Relaxed structures from a DFT study of these cases:
- solid Zn(phen)(acac)2; molecular crystal, 4 formula units per primitive cell
- gaseous Zn(phen)(acac)2; 4 formula units per primitive cell

They can include metastable forms, forms that only their symmetry keeps from distorting, and reference structures, such as a clean host or a free molecule. Many lattices were held, and may come from another functional.

The crystal (ZnC22H22N2O4), relaxed in rev-vdW-DF2 with the lattice free:
{"group": "Pbcn", "cell": {"a": 15.669, "b": 10.118, "c": 12.412}, "sites": [["C", "8d", 0.0195, 0.4863, 0.2007], ["C", "8d", 0.0198, 0.2699, 0.6976], ["C", "8d", 0.04, 0.3921, 0.6474], ["C", "8d", 0.0713, 0.1492, 0.553], ["C", "8d", 0.0795, 0.3862, 0.545], ["C", "8d", 0.0945, 0.2653, 0.4975], ["C", "8d", 0.1303, 0.1673, 0.1207], ["C", "8d", 0.151, 0.2372, 0.0163], ["C", "8d", 0.1905, 0.047, 0.2807], ["C", "8d", 0.1983, 0.1211, 0.1848], ["C", "8d", 0.2285, 0.4996, 0.3348], ["H", "8d", 0.0346, 0.3923, 0.1616], ["H", "8d", 0.0811, 0.0527, 0.5156], ["H", "8d", 0.0966, 0.4779, 0.5039], ["H", "8d", 0.1041, 0.3161, 0.0017], ["H", "8d", 0.122, 0.2567, 0.417], ["H", "8d", 0.1443, 0.1661, 0.949], ["H", "8d", 0.1732, 0.4378, 0.8155], ["H", "8d", 0.2145, 0.3982, 0.3065], ["H", "8d", 0.216, 0.278, 0.0152], ["H", "8d", 0.2371, 0.3572, 0.6569], ["H", "8d", 0.238, 0.4954, 0.4226], ["N", "8d", 0.0361, 0.1516, 0.6503], ["O", "8d", 0.0507, 0.1519, 0.1414], ["O", "8d", 0.1204, 0.0134, 0.3258], ["Zn", "4c", 0, 0.0185, 0.25]]}

A free molecule (22 C, 22 H, 2 N, 4 O and 1 Zn atoms), relaxed in rev-vdW-DF2:
51
pbc="F F F"
H 0.531 -4.972 -3.476
H 2.137 -5.456 -1.658
H -1.176 -3.399 -4.514
H 3.257 -4.737 0.508
H -2.412 -1.221 -4.381
H 3.493 -3.001 2.302
H -3.696 1.725 2.195
H 2.228 4.011 0.629
H -1.959 0.321 -2.426
H 2.105 -0.891 2.146
H -2.346 4.188 0.26
H -3.922 3.628 0.91
H -3.506 3.399 -0.82
H -3.367 -1.681 2.841
H -3.901 -0.124 3.558
H -2.282 -0.799 3.929
H 0.423 3.33 3.442
H 1.935 4.14 2.914
H 1.983 2.553 3.751
H 3.14 2.566 -2.405
H 2.874 4.139 -1.581
H 1.61 3.428 -2.634
O -1.527 1.722 -0.33
O -1.476 -0.615 1.375
O 0.764 1.26 1.799
O 1.304 1.287 -1.044
C 0.679 -4.256 -2.664
C 1.567 -4.524 -1.659
C -1.007 -2.705 -3.687
C 2.674 -3.814 0.477
C -1.69 -1.505 -3.615
C 2.806 -2.858 1.467
C -2.893 1.302 1.589
C 1.788 3.018 0.538
C -0.076 -3.039 -2.678
C 1.773 -3.595 -0.588
C -1.445 -0.639 -2.532
C 2.038 -1.679 1.391
C 0.102 -2.099 -1.631
C 1.043 -2.379 -0.573
C -2.452 2.061 0.488
C -2.413 0.026 1.958
C 1.307 2.417 1.717
C 1.784 2.432 -0.747
N -0.577 -0.934 -1.575
N 1.188 -1.454 0.399
C -3.111 3.396 0.208
C -3.045 -0.673 3.143
C 1.431 3.171 3.025
C 2.398 3.202 -1.898
Zn -0.083 0.325 0.16

A free molecule (22 C, 22 H, 2 N, 4 O and 1 Zn atoms), relaxed in rev-vdW-DF2:
51
pbc="F F F"
H -2.023 3.841 4.253
H -3.482 1.876 4.614
H -0.133 4.943 2.958
H -4.16 -0.484 3.957
H 1.57 4.766 1.126
H -3.793 -2.458 2.454
H 4.243 -1.793 -0.581
H -1.229 -1.337 -4.273
H 1.7 2.624 -0.215
H -1.991 -2.322 0.682
H 4.078 0.97 -2.648
H 3.285 -0.352 -3.517
H 4.752 -0.689 -2.541
H 4.174 -2.915 1.431
H 2.501 -3.459 1.778
H 3.201 -2.134 2.723
H 0.702 -3.789 -2.905
H -0.66 -3.561 -4.05
H -0.938 -4.231 -2.409
H -2.76 1.676 -3.434
H -2.078 0.739 -4.806
H -1.119 2.024 -4.004
O 1.838 0.359 -1.396
O 1.446 -1.092 1.08
O -0.249 -2.009 -1.164
O -1.086 0.718 -1.659
C -1.914 2.949 3.632
C -2.72 1.863 3.831
C -0.047 4.035 2.355
C -3.39 -0.466 3.182
C 0.893 3.94 1.346
C -3.19 -1.554 2.354
C 3.294 -1.277 -0.431
C -1.02 -1.085 -3.233
C -0.909 2.946 2.61
C -2.589 0.687 3.024
C 0.974 2.752 0.593
C -2.189 -1.49 1.364
C -0.751 1.796 1.795
C -1.606 0.652 2.002
C 2.911 -0.339 -1.409
C 2.575 -1.585 0.745
C -0.543 -2.12 -2.405
C -1.282 0.242 -2.827
N 0.176 1.718 0.817
N -1.427 -0.418 1.199
C 3.827 -0.101 -2.591
C 3.167 -2.583 1.718
C -0.358 -3.502 -2.996
C -1.848 1.213 -3.843
Zn 0.179 -0.186 -0.288
